Relaxed point defects in C8O15S (P21)

Each is one defect in a periodic cell, named by the atoms that it adds and removes. Nearby atoms may have rearranged, and its site needn't be the most stable one. Unless it was free, the lattice is the bulk crystal's, which may come from another functional.

N in place of one O atom (C64NO119S8, charge -1), loosely relaxed in r2SCAN+rVV10:
192
Lattice="0 -10.9234 0 10.8539 -5.4617 -0.2612 -0.6521 0 23.7368" pbc="T T T"
S 9.646 -4.927 0.338
S 9.607 -10.585 0.42
S 4.158 -4.664 0.433
C 6.864 -13.8 0.53
C 6.673 -8.388 0.613
S 4.055 -10.697 0.724
C 1.361 -2.9 0.682
C 1.524 -8.357 0.825
O 7.03 -9.007 1.548
O 6.963 -14.239 1.609
O 1.332 -3.323 1.771
O 1.35 -8.881 1.862
O 9.636 -13.18 2.736
O 9.593 -7.634 2.704
O 6.917 -6.18 2.683
O 4.188 -7.797 2.818
O 7.063 -11.629 2.888
O 4.215 -2.22 2.897
O 1.596 -11.606 3.032
O 1.609 -6.152 3.01
C 6.148 -5.544 3.287
C 8.955 -13.73 3.505
C 6.279 -10.993 3.468
C 8.93 -8.219 3.462
C 0.82 -10.982 3.636
C 3.526 -8.315 3.625
C 0.824 -5.517 3.59
C 3.526 -2.82 3.62
O 5.397 -4.915 3.926
O 5.49 -10.357 4.056
O 0.041 -10.358 4.249
O 8.275 -8.812 4.23
O 0.032 -4.884 4.178
O 8.283 -14.289 4.284
O 2.874 -8.848 4.439
O 2.842 -3.415 4.36
O 8.325 -6.108 5.54
O 5.646 -13.025 5.592
O 8.333 -11.559 5.586
O 5.635 -7.556 5.582
O 2.917 -11.599 5.727
O 0.205 -7.557 5.727
O 2.898 -6.128 5.728
O 0.211 -2.114 5.717
C 9.058 -10.891 6.208
C 9.035 -5.446 6.184
C 6.342 -13.665 6.274
C 3.632 -10.917 6.345
C 6.335 -8.198 6.257
C 3.636 -5.446 6.318
C 0.895 -8.208 6.405
C 0.914 -2.756 6.392
O 9.744 -15.712 6.842
O 9.781 -10.228 6.844
O 7.031 -8.838 6.944
O 4.372 -4.769 6.924
O 7.034 -14.302 6.969
O 4.346 -10.239 6.976
O 1.581 -8.856 7.094
O 1.611 -3.394 7.08
O 9.757 -12.966 8.238
O 9.762 -7.503 8.232
O 7.054 -11.564 8.333
O 7.055 -6.108 8.318
O 4.338 -12.964 8.365
O 4.335 -7.496 8.365
O 1.623 -11.58 8.464
O 1.623 -6.114 8.47
C 9.1 -13.632 8.935
C 9.102 -8.169 8.926
C 6.388 -10.888 9.012
C 6.388 -5.433 8.996
C 0.957 -10.898 9.137
C 3.676 -8.165 9.058
C 0.958 -5.433 9.146
C 3.677 -2.71 9.055
O 8.446 -14.296 9.638
O 8.444 -8.834 9.625
O 5.723 -10.215 9.697
O 5.723 -4.76 9.681
O 0.292 -10.219 9.816
O 3.02 -8.833 9.756
O 0.295 -4.754 9.826
O 3.018 -3.377 9.751
O 5.766 -12.944 11.043
O 8.476 -11.565 10.999
O 5.764 -7.478 11.043
O 8.477 -6.102 10.988
O 3.055 -11.563 11.137
O 3.055 -6.102 11.139
O 0.329 -7.48 11.172
O 0.331 -2.016 11.17
C 9.167 -5.429 11.647
C 6.458 -13.613 11.704
C 9.168 -10.889 11.654
C 6.456 -8.149 11.701
C 3.742 -10.879 11.786
C 1.023 -8.154 11.825
C 3.745 -5.417 11.785
C 1.025 -2.69 11.823
O 9.858 -15.678 12.303
O 9.86 -10.213 12.306
O 7.15 -14.283 12.363
O 4.431 -10.195 12.434
O 7.148 -8.822 12.358
O 4.436 -4.731 12.429
O 1.717 -8.829 12.476
O 1.72 -3.365 12.473
O 9.896 -12.946 13.649
O 9.89 -7.488 13.64
O 7.194 -11.55 13.729
O 7.188 -6.09 13.716
O 4.499 -12.918 13.786
O 4.493 -7.458 13.786
O 1.751 -11.557 13.858
O 1.753 -6.098 13.853
C 9.239 -13.612 14.349
C 9.233 -8.153 14.34
C 6.534 -10.887 14.429
C 6.531 -5.425 14.416
C 3.826 -8.135 14.467
C 1.101 -5.421 14.548
C 3.828 -2.67 14.464
C 1.095 -10.882 14.551
O 8.578 -14.281 15.039
O 8.573 -8.822 15.032
O 5.871 -10.222 15.12
O 3.157 -8.816 15.136
O 5.871 -4.757 15.108
O 3.155 -3.347 15.133
O 0.436 -10.205 15.235
O 0.444 -4.741 15.231
O 8.588 -11.563 16.404
O 8.567 -6.101 16.391
O 5.864 -12.96 16.522
O 3.191 -11.536 16.523
O 5.847 -7.498 16.527
O 3.197 -6.088 16.512
O 0.423 -7.457 16.607
O 0.387 -1.996 16.612
C 9.279 -10.908 17.083
C 9.269 -5.481 17.091
C 6.58 -13.612 17.175
C 3.878 -10.894 17.218
C 1.144 -8.128 17.238
C 6.561 -8.149 17.184
C 3.867 -5.43 17.209
C 1.128 -2.66 17.228
O 9.972 -10.248 17.749
O 9.977 -15.782 17.778
O 7.303 -14.27 17.812
O 7.28 -8.809 17.822
O 1.869 -3.327 17.83
O 4.571 -10.25 17.9
O 1.862 -8.811 17.851
O 4.546 -4.764 17.883
O 7.355 -11.53 19.133
O 1.868 -6.053 19.1
O 7.292 -6.096 19.087
O 10.148 -13.135 19.207
O 1.905 -11.474 19.204
O 10.17 -7.632 19.316
O 4.778 -13.027 19.429
O 4.656 -7.503 19.421
C 6.656 -5.474 19.85
C 9.45 -13.801 19.868
C 6.72 -10.953 19.929
C 9.454 -8.331 19.924
C 1.247 -10.969 20.029
C 3.853 -8.103 20.028
C 1.275 -5.524 19.962
C 3.889 -2.633 19.984
O 8.752 -14.468 20.521
O 8.74 -9.025 20.527
O 3 -3.15 20.527
O 3.071 -8.765 20.585
O 6.027 -4.854 20.607
O 6.083 -10.387 20.726
O 0.593 -4.99 20.744
O 0.578 -10.479 20.85
O 8.984 -11.763 21.71
N 3.241 -5.976 21.697
O 3.422 -11.409 21.837
O 8.549 -6.341 21.796
C 3.354 -5.396 22.727
S 6.148 -13.194 22.843
C 8.985 -11.255 22.762
C 8.738 -5.731 22.776
C 3.419 -11.093 22.961
S 0.706 -2.325 22.981
S 5.507 -7.565 23.147
S 1.159 -7.664 23.214

N in place of one O atom (C64NO119S8, charge +1), loosely relaxed in r2SCAN+rVV10:
192
Lattice="0 -10.9234 0 10.8539 -5.4617 -0.2612 -0.6521 0 23.7368" pbc="T T T"
S 4.195 -5.527 0.246
S 9.556 -9.637 0.411
C 1.71 -2.832 0.381
S 4.241 -10.318 0.491
S 9.428 -4.964 0.491
C 6.622 -13.933 0.559
C 1.275 -8.206 0.643
C 7.332 -8.742 0.728
O 1.937 -3.603 1.233
O 1.455 -8.91 1.556
O 6.692 -3.499 1.617
O 6.889 -8.975 1.773
O 9.656 -13.086 2.568
O 9.636 -7.762 2.734
O 6.996 -11.718 2.841
O 4.279 -7.809 2.788
O 6.987 -6.289 2.777
O 4.248 -2.203 2.824
O 1.669 -6.218 2.941
O 1.564 -0.845 2.853
C 9.027 -13.664 3.368
C 6.267 -5.641 3.433
C 0.833 -11.086 3.455
C 6.248 -11.108 3.5
C 0.898 -5.565 3.524
C 3.566 -8.337 3.551
C 9.029 -8.266 3.601
C 3.561 -2.802 3.555
O 0.088 -10.396 4.034
O 8.391 -14.261 4.143
O 5.501 -10.465 4.125
O 5.538 -4.984 4.064
O 0.113 -4.9 4.079
O 2.85 -8.886 4.29
O 2.868 -3.418 4.264
O 8.399 -8.799 4.423
O 5.616 -13.093 5.55
O 8.305 -6.077 5.515
O 8.31 -11.595 5.552
O 0.192 -7.557 5.636
O 5.605 -7.625 5.564
O 2.888 -11.626 5.656
O 2.899 -6.148 5.672
O 0.201 -2.094 5.679
C 6.326 -13.704 6.249
C 9.03 -10.953 6.211
C 9.033 -5.439 6.17
C 3.579 -10.96 6.322
C 0.881 -8.183 6.344
C 6.281 -8.235 6.297
C 3.606 -5.484 6.324
C 0.896 -2.727 6.376
O 9.766 -15.721 6.812
O 7.038 -14.321 6.936
O 9.755 -10.3 6.852
O 4.275 -10.287 6.973
O 6.964 -8.852 7.013
O 1.572 -8.816 7.038
O 4.318 -4.815 6.962
O 1.592 -3.366 7.059
O 9.771 -12.991 8.2
O 9.76 -7.525 8.192
O 4.341 -12.992 8.326
O 7.052 -11.589 8.309
O 4.334 -7.523 8.333
O 7.059 -6.11 8.296
O 1.629 -11.562 8.415
O 1.633 -6.103 8.431
C 9.116 -13.637 8.921
C 9.115 -8.171 8.922
C 6.395 -10.921 9.005
C 3.677 -8.173 9.047
C 6.402 -5.45 9.001
C 3.688 -2.717 9.046
C 0.97 -10.905 9.122
C 0.975 -5.444 9.137
O 8.46 -14.287 9.634
O 8.467 -8.82 9.644
O 5.735 -10.248 9.694
O 5.742 -4.786 9.698
O 0.309 -10.245 9.821
O 3.019 -8.825 9.756
O 0.315 -4.782 9.835
O 3.033 -3.369 9.758
O 5.751 -12.967 11.023
O 8.472 -11.558 10.969
O 5.754 -7.51 11.032
O 8.475 -6.094 10.97
O 3.046 -11.558 11.099
O 3.049 -6.101 11.107
O 0.326 -2.038 11.149
O 0.326 -7.503 11.153
C 9.157 -10.89 11.639
C 9.16 -5.427 11.64
C 6.444 -13.621 11.697
C 6.444 -8.164 11.709
C 3.73 -10.891 11.77
C 1.018 -8.157 11.828
C 3.735 -5.432 11.774
C 1.017 -2.695 11.823
O 9.846 -15.684 12.309
O 9.842 -10.223 12.309
O 7.138 -14.275 12.371
O 4.415 -10.224 12.441
O 7.134 -8.819 12.387
O 4.421 -4.763 12.44
O 1.711 -8.81 12.504
O 1.708 -3.352 12.497
O 9.865 -12.955 13.63
O 9.861 -7.496 13.643
O 7.146 -11.538 13.729
O 7.148 -6.066 13.708
O 4.431 -12.96 13.76
O 1.708 -11.525 13.833
O 4.436 -7.494 13.781
O 1.722 -6.066 13.843
C 9.202 -13.602 14.34
C 6.485 -10.872 14.422
C 9.201 -8.144 14.354
C 6.491 -5.405 14.411
C 1.058 -10.864 14.541
C 3.772 -8.143 14.488
C 1.058 -5.404 14.539
C 3.773 -2.691 14.467
O 8.541 -14.245 15.056
O 5.826 -10.21 15.123
O 8.543 -8.789 15.073
O 5.837 -4.747 15.12
O 3.111 -8.788 15.203
O 0.397 -4.747 15.242
O 3.117 -3.343 15.181
O 0.41 -10.204 15.256
O 8.579 -11.501 16.416
O 8.616 -6.043 16.396
O 5.827 -12.946 16.506
O 3.149 -11.52 16.516
O 5.866 -7.49 16.477
O 0.4 -7.467 16.62
O 3.139 -6.047 16.566
O 0.442 -2.032 16.61
C 9.28 -10.861 17.093
C 6.567 -8.142 17.143
C 9.296 -5.378 17.072
C 6.556 -13.588 17.153
C 3.842 -10.882 17.202
C 3.849 -5.396 17.224
C 1.126 -8.097 17.279
C 1.154 -2.676 17.273
O 9.973 -15.646 17.764
O 7.281 -14.222 17.813
O 9.976 -10.227 17.786
O 7.263 -8.787 17.826
O 4.533 -10.249 17.902
O 4.557 -4.753 17.896
O 1.849 -8.721 17.953
O 1.859 -3.315 17.952
O 7.25 -6.021 19.079
O 7.199 -11.457 19.195
O 1.817 -11.422 19.21
O 10.075 -7.541 19.222
O 10.019 -12.975 19.302
O 4.552 -7.533 19.28
O 1.837 -5.96 19.43
O 4.631 -13.099 19.488
C 9.241 -13.588 19.921
C 6.532 -10.775 19.865
C 9.344 -8.173 19.872
C 6.564 -5.529 19.883
C 1.159 -10.845 19.982
C 3.779 -8.053 19.985
C 3.863 -2.82 20.088
C 1.108 -5.412 20.157
O 8.617 -8.795 20.547
O 8.469 -14.181 20.566
O 5.883 -10.108 20.574
O 3.02 -8.554 20.718
O 5.885 -5.064 20.715
O 3.108 -3.454 20.715
O 0.507 -10.29 20.779
O 0.385 -4.883 20.911
O 3.427 -11.362 21.723
O 8.748 -5.953 21.698
O 8.361 -11.368 22.101
C 3.505 -10.906 22.794
N 5.167 -7.424 22.81
C 8.769 -5.505 22.778
S 5.892 -13.32 22.873
S 6.658 -8.073 22.932
C 8.581 -10.634 22.964
S 0.731 -1.84 22.979
S 0.407 -7.282 23.151
C 4.515 -6.547 23.38

N in place of one O atom (C64NO119S8, atomic moments summing to 0.7 μB), loosely relaxed in r2SCAN+rVV10:
192
Lattice="0 -10.9234 0 10.8539 -5.4617 -0.2612 -0.6521 0 23.7368" pbc="T T T"
S 4.237 -4.334 0.301
S 9.662 -4.959 0.383
S 9.578 -10.559 0.465
C 6.748 -8.377 0.611
C 1.337 -2.851 0.64
C 6.957 -13.877 0.657
S 4.082 -10.616 0.677
C 1.45 -8.364 0.658
O 6.947 -8.939 1.618
O 7.185 -14.264 1.73
O 1.453 -8.807 1.741
O 1.448 -3.371 1.682
O 9.678 -7.674 2.703
O 9.759 -13.132 2.8
O 4.246 -7.675 2.776
O 7.017 -6.19 2.818
O 4.288 -2.288 2.846
O 7.07 -11.643 2.881
O 1.685 -6.096 2.947
O 1.659 -11.618 2.961
C 6.269 -5.547 3.439
C 6.3 -10.997 3.471
C 9.01 -8.239 3.476
C 9.094 -13.684 3.585
C 0.896 -10.99 3.581
C 3.583 -8.23 3.561
C 0.897 -5.498 3.566
C 3.587 -2.82 3.615
O 5.519 -10.347 4.051
O 5.517 -4.895 4.053
O 0.128 -10.356 4.193
O 8.343 -8.818 4.242
O 0.104 -4.891 4.175
O 2.922 -8.8 4.338
O 8.425 -14.251 4.358
O 2.888 -3.366 4.374
O 5.643 -13.024 5.576
O 8.329 -11.546 5.588
O 5.637 -7.549 5.57
O 8.343 -6.101 5.553
O 2.917 -11.565 5.687
O 0.245 -7.523 5.741
O 2.91 -6.108 5.703
O 0.218 -2.092 5.711
C 9.053 -10.885 6.221
C 9.056 -5.444 6.203
C 6.331 -13.656 6.277
C 3.632 -10.902 6.329
C 6.331 -8.186 6.261
C 3.626 -5.442 6.34
C 0.935 -8.182 6.414
C 0.911 -2.73 6.402
O 9.771 -15.71 6.852
O 9.779 -10.223 6.853
O 7.018 -14.291 6.975
O 4.348 -10.239 6.97
O 7.023 -8.824 6.951
O 4.344 -4.774 6.975
O 1.625 -8.842 7.085
O 1.604 -3.369 7.09
O 9.768 -12.962 8.238
O 9.766 -7.498 8.227
O 7.058 -11.558 8.325
O 7.057 -6.099 8.315
O 4.339 -12.957 8.352
O 4.342 -7.497 8.353
O 1.631 -11.566 8.451
O 1.631 -6.105 8.458
C 9.113 -13.623 8.943
C 9.11 -8.159 8.931
C 6.396 -10.89 9.016
C 6.399 -5.432 9.01
C 0.973 -10.894 9.142
C 3.689 -8.158 9.059
C 0.971 -5.432 9.147
C 3.686 -2.696 9.058
O 8.46 -14.285 9.648
O 8.454 -8.821 9.635
O 5.733 -10.22 9.706
O 5.74 -4.764 9.705
O 0.314 -10.221 9.833
O 3.035 -8.819 9.765
O 0.311 -4.76 9.837
O 3.033 -3.359 9.763
O 5.764 -12.947 11.031
O 8.477 -11.555 10.988
O 5.764 -7.484 11.033
O 8.478 -6.093 10.982
O 3.056 -11.554 11.119
O 3.056 -6.093 11.12
O 0.333 -7.482 11.168
O 0.333 -2.02 11.162
C 9.166 -5.424 11.646
C 6.455 -13.611 11.698
C 9.165 -10.885 11.651
C 6.454 -8.149 11.7
C 3.741 -10.879 11.78
C 1.024 -8.152 11.828
C 3.742 -5.417 11.779
C 1.025 -2.688 11.824
O 9.854 -15.677 12.309
O 9.855 -10.213 12.312
O 7.145 -14.276 12.364
O 4.428 -10.203 12.439
O 7.143 -8.814 12.366
O 4.429 -4.74 12.438
O 1.716 -8.822 12.488
O 1.716 -3.358 12.484
O 9.885 -12.952 13.639
O 9.878 -7.49 13.634
O 7.176 -11.538 13.715
O 7.171 -6.079 13.71
O 4.476 -12.934 13.776
O 1.738 -11.544 13.845
O 4.47 -7.475 13.771
O 1.734 -6.085 13.835
C 9.224 -13.614 14.338
C 9.218 -8.151 14.335
C 6.516 -10.879 14.419
C 6.513 -5.42 14.415
C 1.083 -10.876 14.544
C 3.805 -8.145 14.459
C 1.081 -5.417 14.537
C 3.809 -2.68 14.461
O 8.564 -14.277 15.036
O 8.559 -8.812 15.035
O 5.856 -10.221 15.121
O 3.139 -8.814 15.145
O 5.853 -4.762 15.118
O 3.141 -3.349 15.146
O 0.426 -10.208 15.241
O 0.427 -4.749 15.236
O 8.589 -11.551 16.394
O 8.575 -6.083 16.396
O 5.874 -12.967 16.49
O 3.194 -11.54 16.521
O 5.851 -7.506 16.511
O 3.179 -6.089 16.506
O 0.418 -7.486 16.626
O 0.398 -2.014 16.608
C 6.585 -13.622 17.145
C 9.283 -10.906 17.076
C 9.28 -5.456 17.085
C 3.88 -10.892 17.21
C 6.569 -8.159 17.162
C 3.859 -5.441 17.199
C 1.128 -2.687 17.225
C 1.141 -8.154 17.256
O 9.986 -15.755 17.774
O 7.295 -14.277 17.8
O 9.979 -10.263 17.759
O 7.286 -8.812 17.811
O 1.856 -3.358 17.841
O 4.566 -10.248 17.901
O 1.862 -8.822 17.884
O 4.54 -4.793 17.891
O 7.302 -11.538 19.113
O 7.241 -6.075 19.095
O 1.874 -11.545 19.211
O 1.845 -6.06 19.18
O 10.115 -13.117 19.298
O 10.094 -7.637 19.309
O 4.686 -13.048 19.36
O 4.632 -7.578 19.472
C 9.367 -13.783 19.902
C 6.647 -10.983 19.906
C 9.359 -8.317 19.916
C 6.571 -5.492 19.854
C 3.862 -2.728 19.932
C 1.196 -11.016 20.003
C 3.852 -8.24 20.038
C 1.174 -5.515 19.967
O 8.625 -14.442 20.515
O 8.632 -8.988 20.532
O 3.048 -3.324 20.517
O 3.083 -8.911 20.604
O 5.902 -4.92 20.621
O 5.991 -10.445 20.709
O 0.491 -4.981 20.749
O 0.516 -10.505 20.803
O 8.701 -11.741 21.767
O 8.566 -6.214 21.752
O 3.399 -11.56 21.862
N 3.165 -6.122 21.923
C 8.809 -11.223 22.809
C 8.761 -5.666 22.766
C 3.351 -5.347 22.805
S 6.004 -13.379 22.952
C 3.416 -11.141 22.952
S 0.802 -7.796 22.955
S 5.827 -7.644 23.016
S 0.558 -2.188 22.986
